Relaxed crystal structures

In2TaO5 (Immm), relaxed in r2SCAN:
{"group": "Immm", "cell": {"a": 3.883, "b": 6.731, "c": 9.141}, "sites": [["In", "4i", 0, 0, 0.3227], ["Ta", "2b", 0, 0.5, 0.5], ["O", "2a", 0, 0, 0], ["O", "4h", 0, 0.2037, 0.5], ["O", "4j", 0.5, 0, 0.2228]]}

In2TaO5 (P-1), relaxed in r2SCAN:
{"group": "P-1", "cell": {"a": 4.951, "b": 5.85, "c": 15.527, "alpha": 80.3, "beta": 90.94, "gamma": 90.63}, "sites": [["Ta", "2i", -0.0059, 0.1382, 0.0832], ["Ta", "2i", -0.0026, 0.7137, 0.2502], ["In", "2i", 0.4977, 0.6425, 0.0834], ["In", "2i", 0.4891, 0.2051, 0.2488], ["In", "2i", 0.9803, 1.0108, 0.4114], ["In", "2i", 0.5002, 0.5065, 0.4105], ["O", "2i", 0.7874, 0.8878, 0.0215], ["O", "2i", 0.7392, 0.3635, 0.0336], ["O", "2i", 0.2079, 0.8299, 0.1451], ["O", "2i", 0.2541, 0.3211, 0.133], ["O", "2i", 0.7878, 0.0206, 0.1887], ["O", "2i", 0.7253, 0.5368, 0.2013], ["O", "2i", 0.2232, 0.9475, 0.3099], ["O", "2i", 0.2225, 0.4692, 0.3079], ["O", "2i", 0.7861, 0.7413, 0.3552], ["O", "2i", 0.6679, 0.224, 0.3697]]}

In2TaO5 (I4/m), relaxed in r2SCAN:
{"group": "I4/m", "cell": {"a": 10.773, "c": 15.925}, "sites": [["In", "8h", 0.3538, 0.1653, 0], ["In", "16i", 0.352, 0.165, 0.2001], ["Ta", "16i", 0.354, 0.1712, 0.4002], ["In", "4e", 0, 0, 0.2042], ["In", "4e", 0, 0, 0.4034], ["O", "8h", 0.1481, 0.2143, 0], ["O", "16i", 0.1508, 0.2048, 0.1925], ["O", "16i", 0.1658, 0.2, 0.4011], ["O", "8h", 0.551, 0.1607, 0], ["O", "16i", 0.5461, 0.1612, 0.1889], ["O", "16i", 0.5332, 0.1673, 0.4005]]}

In2TaO5 (Cc), relaxed in r2SCAN:
{"group": "Cc", "cell": {"a": 29.004, "b": 5.746, "c": 5.291, "beta": 90.44}, "sites": [["Ta", "4a", 0, 0.1727, 0.25], ["In", "4a", 0.0842, 0.6753, 0.2442], ["Ta", "4a", 0.1658, 0.1711, 0.2335], ["In", "4a", 0.2513, 0.6933, 0.2303], ["In", "4a", 0.3219, 0.2298, 0.269], ["In", "4a", 0.4182, 0.194, 0.2719], ["O", "4a", 0.9622, 0.9062, 0.0529], ["O", "4a", 0.9534, 0.3822, 0.1258], ["O", "4a", 0.033, 0.889, 0.4276], ["O", "4a", 0.0414, 0.3791, 0.4015], ["O", "4a", 0.1282, 0.896, 0.0411], ["O", "4a", 0.1211, 0.3799, 0.0901], ["O", "4a", 0.1982, 0.8895, 0.4099], ["O", "4a", 0.21, 0.3721, 0.3677], ["O", "4a", 0.2926, 0.9484, 0.0671], ["O", "4a", 0.2956, 0.4632, 0.0001]]}

In2TaO5 (C2/c), relaxed in r2SCAN:
{"group": "C2/c", "cell": {"a": 4.884, "b": 34.314, "c": 5.231, "beta": 91.15}, "sites": [["In", "4e", 0.5, 0.0296, 0.25], ["Ta", "4e", 0, 0.0547, 0.75], ["Ta", "4e", 0, 0.1124, 0.25], ["In", "4e", 0.5, 0.1382, 0.75], ["In", "4e", 0.5, 0.1942, 0.25], ["In", "4e", 0, 0.2228, 0.75], ["O", "8f", 0.2596, 0.0201, 0.9002], ["O", "8f", 0.2139, 0.0663, 0.4377], ["O", "8f", 0.2144, 0.1006, 0.9397], ["O", "8f", 0.2515, 0.1478, 0.4054], ["O", "8f", 0.2721, 0.1861, 0.9163]]}

In2TaO5 (Pc), relaxed in r2SCAN:
{"group": "Pc", "cell": {"a": 28.95, "b": 5.73, "c": 5.289, "beta": 90.78}, "sites": [["Ta", "2a", 0, 0.1732, 0.25], ["In", "2a", 0.0847, 0.6758, 0.2472], ["Ta", "2a", 0.1665, 0.17, 0.2387], ["In", "2a", 0.251, 0.6753, 0.2329], ["Ta", "2a", 0.3328, 0.17, 0.2248], ["In", "2a", 0.4172, 0.6758, 0.2189], ["Ta", "2a", 0.499, 0.1717, 0.2109], ["In", "2a", 0.585, 0.6954, 0.2104], ["In", "2a", 0.6562, 0.2313, 0.2516], ["In", "2a", 0.7527, 0.2469, 0.2551], ["In", "2a", 0.8217, 0.7467, 0.2603], ["In", "2a", 0.9181, 0.6958, 0.271], ["O", "2a", 0.9617, 0.9076, 0.05], ["O", "2a", 0.9531, 0.3836, 0.1255], ["O", "2a", 0.0328, 0.8885, 0.4279], ["O", "2a", 0.0414, 0.3794, 0.404], ["O", "2a", 0.1284, 0.898, 0.0446], ["O", "2a", 0.1212, 0.3781, 0.0952], ["O", "2a", 0.1996, 0.8906, 0.4175], ["O", "2a", 0.2078, 0.3791, 0.3884], ["O", "2a", 0.2947, 0.8976, 0.031], ["O", "2a", 0.2874, 0.3779, 0.0806], ["O", "2a", 0.3659, 0.8909, 0.4038], ["O", "2a", 0.3741, 0.3793, 0.3739], ["O", "2a", 0.4611, 0.8964, 0.0162], ["O", "2a", 0.454, 0.3802, 0.0656], ["O", "2a", 0.5314, 0.8895, 0.388], ["O", "2a", 0.543, 0.3727, 0.3475], ["O", "2a", 0.6265, 0.9507, 0.0466], ["O", "2a", 0.6287, 0.4638, -0.0182], ["O", "2a", 0.7929, 1.0001, 0.0082], ["O", "2a", 0.7904, 0.5, 0.008]]}

In2TaO5 (P2/c), relaxed in r2SCAN:
{"group": "P2/c", "cell": {"a": 28.313, "b": 5.795, "c": 5.269, "beta": 96.02}, "sites": [["In", "2e", 0, 0.6733, 0.25], ["Ta", "4g", 0.0851, 0.1692, 0.2857], ["In", "4g", 0.1701, 0.6732, 0.3215], ["Ta", "4g", 0.2551, 0.17, 0.3575], ["In", "4g", 0.3413, 0.6862, 0.3964], ["In", "4g", 0.4158, 0.2323, 0.4865], ["In", "2f", 0.5, 0.3736, 0.25], ["O", "4g", 0.0408, 0.3774, 0.117], ["O", "4g", 0.0486, 0.8942, 0.0828], ["O", "4g", 0.1215, 0.8943, 0.4888], ["O", "4g", 0.1293, 0.3773, 0.4541], ["O", "4g", 0.2111, 0.3794, 0.1876], ["O", "4g", 0.2188, 0.8931, 0.1546], ["O", "4g", 0.2915, 0.8951, 0.5611], ["O", "4g", 0.3016, 0.3693, 0.517], ["O", "4g", 0.3941, 0.9233, 0.3037], ["O", "4g", 0.3875, 0.4555, 0.197]]}

In3O2 (Cmme), relaxed in r2SCAN:
{"group": "Cmme", "cell": {"a": 5.484, "b": 14.954, "c": 5.474}, "sites": [["In", "4g", 0, 0.25, 0.1249], ["In", "8m", 0, 0.0674, 0.248], ["O", "4a", 0.25, 0, 0], ["O", "4b", 0.25, 0, 0.5]]}

In2TaO5 (P-1), relaxed in r2SCAN:
{"group": "P-1", "cell": {"a": 5.067, "b": 5.652, "c": 30.022, "alpha": 89, "beta": 91, "gamma": 89.62}, "sites": [["Ta", "2i", 1.001, 0.1776, 0.0424], ["In", "2i", 0.4977, 0.6821, 0.0423], ["Ta", "2i", 0.991, 0.8099, 0.1275], ["In", "2i", 0.4954, 0.304, 0.1277], ["Ta", "2i", 0.9953, 0.1659, 0.2124], ["In", "2i", 0.4861, 0.6704, 0.2115], ["Ta", "2i", 0.9744, 0.8016, 0.2978], ["In", "2i", 0.4848, 0.2934, 0.2984], ["In", "2i", 1.0008, 0.2368, 0.3739], ["In", "2i", 0.4614, 0.7318, 0.3738], ["In", "2i", 1.0195, 0.2535, 0.4654], ["In", "2i", 0.4734, 0.7544, 0.4655], ["O", "2i", 0.7901, 0.8972, 0.0107], ["O", "2i", 0.7393, 0.3823, 0.0167], ["O", "2i", 0.2039, 0.8898, 0.0742], ["O", "2i", 0.2589, 0.3764, 0.0682], ["O", "2i", 0.7888, 0.0971, 0.0958], ["O", "2i", 0.7333, 0.6105, 0.1017], ["O", "2i", 0.206, 0.0873, 0.1594], ["O", "2i", 0.2514, 0.6025, 0.153], ["O", "2i", 0.7817, 0.8863, 0.1806], ["O", "2i", 0.7335, 0.3711, 0.1867], ["O", "2i", 0.1908, 0.8732, 0.2444], ["O", "2i", 0.252, 0.3645, 0.2384], ["O", "2i", 0.7922, 0.0998, 0.2666], ["O", "2i", 0.7016, 0.6157, 0.2725], ["O", "2i", 0.2514, 0.0323, 0.3302], ["O", "2i", 0.1735, 0.5502, 0.3281], ["O", "2i", 0.793, 0.9114, 0.3494], ["O", "2i", 0.6448, 0.4024, 0.3587], ["O", "2i", 0.2505, 0.4992, 0.5051], ["O", "2i", 0.2507, -0.0007, 0.5057]]}

In2TaO5 (P-1), relaxed in r2SCAN:
{"group": "P-1", "cell": {"a": 5.063, "b": 5.646, "c": 15.147, "alpha": 87.84, "beta": 81.48, "gamma": 89.34}, "sites": [["Ta", "2i", 0.9637, 0.1748, 0.0851], ["In", "2i", 0.4514, 0.6806, 0.083], ["Ta", "2i", 0.8529, 0.8041, 0.2566], ["In", "2i", 0.3659, 0.2968, 0.2581], ["In", "2i", 0.8095, 0.2305, 0.409], ["In", "2i", 0.2645, 0.727, 0.4088], ["O", "2i", 0.7742, 0.9019, 0.0211], ["O", "2i", 0.7266, 0.3856, 0.0341], ["O", "2i", 0.1225, 0.878, 0.1491], ["O", "2i", 0.1936, 0.3704, 0.1372], ["O", "2i", 0.705, 0.1064, 0.1941], ["O", "2i", 0.605, 0.6219, 0.206], ["O", "2i", 0.1008, 0.0314, 0.3206], ["O", "2i", 0.0251, 0.5489, 0.3169], ["O", "2i", 0.623, 0.9084, 0.3607], ["O", "2i", 0.4659, 0.3987, 0.3795]]}

In2TaO5 (P1), relaxed in r2SCAN:
{"group": "P1", "cell": {"a": 14.749, "b": 5.771, "c": 10.567, "alpha": 90.11, "beta": 90.63, "gamma": 79}, "sites": [["In", "1a", 0, 0.173, 0.125], ["Ta", "1a", 0.0026, 0.7972, 0.3709], ["Ta", "1a", -0.0004, 0.1533, 0.6195], ["Ta", "1a", 0.0027, 0.8154, 0.8725], ["In", "1a", 0.1653, 0.5771, 0.1249], ["In", "1a", 0.1678, 0.2234, 0.37], ["In", "1a", 0.1677, 0.5708, 0.6223], ["In", "1a", 0.1651, 0.2287, 0.871], ["Ta", "1a", 0.3321, -0.0041, 0.1165], ["Ta", "1a", 0.3344, 0.6485, 0.3699], ["Ta", "1a", 0.3331, -0.0101, 0.6185], ["Ta", "1a", 0.3305, 0.6546, 0.87], ["Ta", "1a", 0.5026, 0.4122, 0.1162], ["In", "1a", 0.5044, 0.0577, 0.3748], ["In", "1a", 0.5037, 0.4364, 0.6181], ["In", "1a", 0.4981, 0.056, 0.8626], ["In", "1a", 0.6557, 0.8618, 0.1303], ["In", "1a", 0.6491, 0.4663, 0.3957], ["In", "1a", 0.6521, 0.9099, 0.6411], ["In", "1a", 0.6588, 0.4521, 0.8757], ["In", "1a", 0.8465, 0.7921, 0.1406], ["In", "1a", 0.839, 0.3547, 0.3778], ["In", "1a", 0.8423, 0.7523, 0.6361], ["In", "1a", 0.8487, 0.3545, 0.8946], ["O", "1a", 0.9146, 0.9629, 0.0052], ["O", "1a", 0.9107, 0.0773, 0.2731], ["O", "1a", 0.9269, 0.9202, 0.524], ["O", "1a", 0.9218, 0.1069, 0.7653], ["O", "1a", 0.8976, 0.4551, 0.0641], ["O", "1a", 0.9099, 0.6252, 0.3135], ["O", "1a", 0.9062, 0.4068, 0.557], ["O", "1a", 0.9119, 0.6352, 0.8072], ["O", "1a", 0.071, 0.8425, 0.221], ["O", "1a", 0.0662, 0.0574, 0.46], ["O", "1a", 0.0681, 0.8392, 0.7102], ["O", "1a", 0.0697, 0.0533, 0.9492], ["O", "1a", 0.0916, 0.3454, 0.2118], ["O", "1a", 0.087, 0.5603, 0.4549], ["O", "1a", 0.0849, 0.3163, 0.6963], ["O", "1a", 0.0839, 0.563, 0.9503], ["O", "1a", 0.2601, 0.7504, 0.0267], ["O", "1a", 0.2672, 0.955, 0.2744], ["O", "1a", 0.2629, 0.7425, 0.5253], ["O", "1a", 0.2608, 0.9595, 0.776], ["O", "1a", 0.2473, 0.2421, 0.0434], ["O", "1a", 0.2513, 0.4809, 0.2963], ["O", "1a", 0.2447, 0.2354, 0.5448], ["O", "1a", 0.2457, 0.4825, 0.7963], ["O", "1a", 0.409, 0.6579, 0.2018], ["O", "1a", 0.4017, 0.898, 0.4602], ["O", "1a", 0.402, 0.681, 0.7139], ["O", "1a", 0.4007, 0.8965, 0.9588], ["O", "1a", 0.4222, 0.1562, 0.1846], ["O", "1a", 0.4235, 0.4058, 0.4401], ["O", "1a", 0.4207, 0.1541, 0.6866], ["O", "1a", 0.422, 0.4138, 0.9495], ["O", "1a", 0.5861, 0.5889, 0.0469], ["O", "1a", 0.5951, 0.7845, 0.2929], ["O", "1a", 0.5856, 0.6628, 0.5451], ["O", "1a", 0.5977, 0.7749, 0.8014], ["O", "1a", 0.5717, 0.1277, 0.027], ["O", "1a", 0.5742, 0.2991, 0.2592], ["O", "1a", 0.5963, 0.1715, 0.507], ["O", "1a", 0.5883, 0.2494, 0.7634]]}

In2TaO5 (Cmmm), relaxed in r2SCAN:
{"group": "Cmmm", "cell": {"a": 3.898, "b": 34.016, "c": 3.878}, "sites": [["In", "4j", 0.5, 0.0406, 0.5], ["In", "4i", 0, 0.098, 0], ["Ta", "4i", 0, 0.2109, 0], ["O", "4i", 0.5, 0.0703, 0], ["O", "4j", 0, 0.0697, 0.5], ["O", "4i", 0, 0.1555, 0], ["O", "4j", 0, 0.2124, 0.5], ["O", "4i", 0.5, 0.2251, 0]]}

In2TaO5 (C2/c), relaxed in r2SCAN:
{"group": "C2/c", "cell": {"a": 8.098, "b": 21.959, "c": 5.122, "beta": 111.5}, "sites": [["In", "8f", 0.1326, 0.1774, 0.0145], ["In", "8f", 0.1699, 0.0492, 0.5395], ["Ta", "4e", 0, 0.3216, 0.25], ["Ta", "4e", 0, 0.5824, 0.25], ["O", "4e", 0, 0.1166, 0.25], ["O", "4e", 0, 0.9793, 0.25], ["O", "8f", 0.1383, 0.3463, 0.6393], ["O", "8f", 0.153, 0.3943, 0.1417], ["O", "8f", 0.1543, 0.2677, 0.1773], ["O", "8f", 0.1688, 0.471, 0.704]]}
